Relaxed structures: P63/mmc ZrNi3(0001) on Im-3m Ta(111)

3 cells of ZrNi3(0001) on 4 of Ta(111), with [01-10] along [10-1]; the film is strained by +2.5% and +2.5% in the plane and −2.2% along its normal. The learned potential PET-MAD placed the film on the substrate, for up to three pairs of terminations. DFT then relaxed up to 6 Å on each side of the interface, with the rest of the substrate held and the rest of the film rigid, and the same atoms of each slab alone.

The interface (54 Ni, 52 Ta and 18 Zr atoms), relaxed in r2SCAN+rVV10:
124
Lattice="9.3169 0 0 -4.6585 8.0687 0 0 0 38.4" pbc="T T F"
Ta 0.004 0.003 7.642
Ta 4.663 0.003 7.642
Ta -2.325 4.038 7.642
Ta 2.334 4.038 7.642
Ta 2.335 1.345 8.384
Ta 6.994 1.345 8.384
Ta 0.006 5.379 8.384
Ta 4.665 5.379 8.384
Ta 0.008 2.689 9.128
Ta 4.666 2.689 9.128
Ta -2.321 6.723 9.128
Ta 2.337 6.723 9.128
Ta 0.004 0.003 10.239
Ta 4.662 0.003 10.239
Ta -2.325 4.037 10.239
Ta 2.333 4.037 10.239
Ta 2.332 1.346 11.139
Ta 6.99 1.346 11.139
Ta 0.002 5.38 11.139
Ta 4.661 5.38 11.139
Ta 0.001 2.69 12.1
Ta 4.66 2.69 12.1
Ta -2.328 6.725 12.1
Ta 2.33 6.725 12.1
Ta 0 0 13.055
Ta 4.659 0 13.055
Ta -2.329 4.034 13.055
Ta 2.329 4.034 13.055
Ta 6.971 1.357 13.927
Ta 2.306 1.355 14.02
Ta -0.013 5.381 14.027
Ta 4.634 5.393 14.023
Ta 0.009 2.695 14.933
Ta 4.633 2.72 14.901
Ta 2.272 6.728 14.935
Ta -2.357 6.731 14.968
Ta 4.58 0.005 15.839
Ta -2.329 4.075 15.824
Ta 4.619 8.066 15.835
Ta 2.306 4.059 15.966
Ta 6.924 1.372 16.686
Ta 2.268 1.36 16.985
Ta -0.004 5.417 17.04
Ta 4.638 5.388 17.027
Ta 4.672 2.764 17.677
Ta 0.034 2.665 17.764
Ta 2.222 6.763 17.751
Ta -2.364 6.737 18.053
Ta 4.541 0.234 18.533
Ta -2.155 3.94 18.474
Ta 4.444 7.998 18.482
Ta 2.436 4.004 18.864
Ni 6.685 1.329 19.139
Ni 3.405 5.888 20.13
Ni 3.664 2.112 20.19
Ni 0.384 4.05 20.183
Zr 1.11 1.503 20.436
Ni -1.61 5.393 20.444
Ni -3.729 6.8 20.444
Zr 5.284 4.089 20.484
Zr 0.898 6.564 20.494
Ni -1.518 7.844 20.498
Ni 8.024 0.113 20.635
Ni -1.457 2.73 20.553
Zr 2.384 4.061 22.301
Ni 4.657 0.102 22.474
Ni 2.577 1.348 22.477
Ni 4.633 2.62 22.501
Ni 0.027 2.787 22.494
Ni -2.18 4.024 22.511
Ni -0.033 5.227 22.466
Ni 4.618 5.552 22.47
Ni 2.524 6.763 22.485
Zr 6.958 1.375 22.562
Ni -4.596 8.034 22.553
Zr -2.285 6.702 22.659
Ni 3.181 2.66 24.548
Ni 0.771 4.048 24.541
Ni 3.178 5.458 24.541
Ni 3.228 0.162 24.608
Zr 0.838 1.372 24.611
Ni 5.325 1.376 24.585
Ni -1.423 2.804 24.584
Zr 5.476 4.06 24.599
Ni -1.402 5.236 24.602
Zr 0.826 6.739 24.582
Ni 5.305 6.734 24.61
Ni 3.208 7.978 24.584
Ni 4.638 0.137 26.667
Ni 2.513 1.365 26.666
Zr 7.034 1.364 26.681
Ni 4.637 2.592 26.666
Ni -0.02 2.826 26.667
Ni -2.146 4.054 26.666
Zr 2.376 4.054 26.681
Ni -0.021 5.282 26.666
Ni 4.638 5.516 26.667
Zr -2.283 6.744 26.681
Ni 2.513 6.744 26.666
Ni 4.637 7.971 26.666
Zr 0.826 1.364 28.737
Zr 5.484 4.054 28.737
Zr 0.826 6.743 28.737
Ni 3.214 0.125 28.761
Ni 5.36 1.364 28.762
Ni 3.213 2.605 28.761
Ni -1.444 2.814 28.761
Ni 0.702 4.054 28.762
Ni -1.445 5.294 28.761
Ni 3.214 5.504 28.761
Ni 5.36 6.744 28.762
Ni 3.213 7.984 28.761
Ni 0.039 0.008 30.784
Ni 4.699 0.032 30.783
Ni 2.388 1.363 30.784
Zr 7.035 1.366 30.756
Ni 0.04 2.721 30.783
Ni 4.697 2.698 30.784
Ni -2.27 4.053 30.784
Zr 2.377 4.055 30.756
Ni 0.039 5.387 30.784
Ni 4.699 5.411 30.783
Zr -2.281 6.745 30.756
Ni 2.388 6.742 30.784

The strained slab of P63/mmc ZrNi3(0001) alone (54 Ni and 18 Zr atoms), relaxed in r2SCAN+rVV10:
72
Lattice="9.3169 0 0 -4.6585 8.0687 0 0 0 24" pbc="T T F"
Ni 7.816 0.051 6.85
Ni 3.158 2.741 6.85
Ni -1.501 5.431 6.85
Zr 0.844 1.372 6.853
Ni 5.531 1.37 6.85
Ni -1.504 2.684 6.855
Ni 0.873 4.06 6.85
Zr 5.503 4.062 6.853
Ni 3.154 5.373 6.855
Ni -3.786 6.749 6.85
Zr 0.844 6.752 6.853
Ni -1.504 8.062 6.855
Ni 4.666 0.126 8.859
Ni 2.512 1.369 8.859
Zr 7.052 1.367 8.9
Ni 4.666 2.614 8.857
Ni 0.008 2.815 8.859
Ni -2.146 4.059 8.859
Zr 2.394 4.056 8.9
Ni 0.008 5.303 8.857
Ni 4.666 5.505 8.859
Zr -2.265 6.746 8.9
Ni 2.512 6.749 8.859
Ni 4.666 7.993 8.857
Zr 0.845 1.373 10.94
Zr 5.504 4.063 10.94
Zr 0.845 6.753 10.94
Ni 3.236 0.136 10.961
Ni 5.37 1.371 10.963
Ni 3.238 2.602 10.963
Ni -1.422 2.825 10.961
Ni 0.712 4.06 10.963
Ni -1.421 5.292 10.963
Ni 3.236 5.515 10.961
Ni 5.37 6.75 10.963
Ni 3.238 7.981 10.963
Ni 4.657 0.141 13.034
Ni 2.531 1.369 13.033
Zr 7.052 1.369 13.048
Ni 4.656 2.596 13.033
Ni -0.002 2.83 13.034
Ni -2.128 4.059 13.033
Zr 2.394 4.058 13.048
Ni -0.003 5.286 13.033
Ni 4.657 5.52 13.034
Zr -2.264 6.748 13.048
Ni 2.531 6.748 13.033
Ni 4.656 7.975 13.033
Ni 3.233 0.129 15.128
Zr 0.844 1.368 15.104
Ni 5.379 1.368 15.129
Ni 3.231 2.609 15.128
Ni -1.426 2.819 15.128
Ni 0.72 4.058 15.129
Zr 5.503 4.058 15.104
Ni -1.427 5.298 15.128
Ni 3.233 5.508 15.128
Zr 0.844 6.747 15.104
Ni 5.379 6.748 15.129
Ni 3.232 7.988 15.128
Zr 7.054 1.37 17.123
Zr 2.395 4.059 17.123
Zr -2.263 6.749 17.123
Ni 0.057 0.012 17.151
Ni 4.717 0.036 17.15
Ni 2.407 1.367 17.151
Ni 0.059 2.725 17.15
Ni 4.716 2.702 17.151
Ni -2.252 4.057 17.151
Ni 0.057 5.391 17.151
Ni 4.717 5.415 17.15
Ni 2.407 6.746 17.151
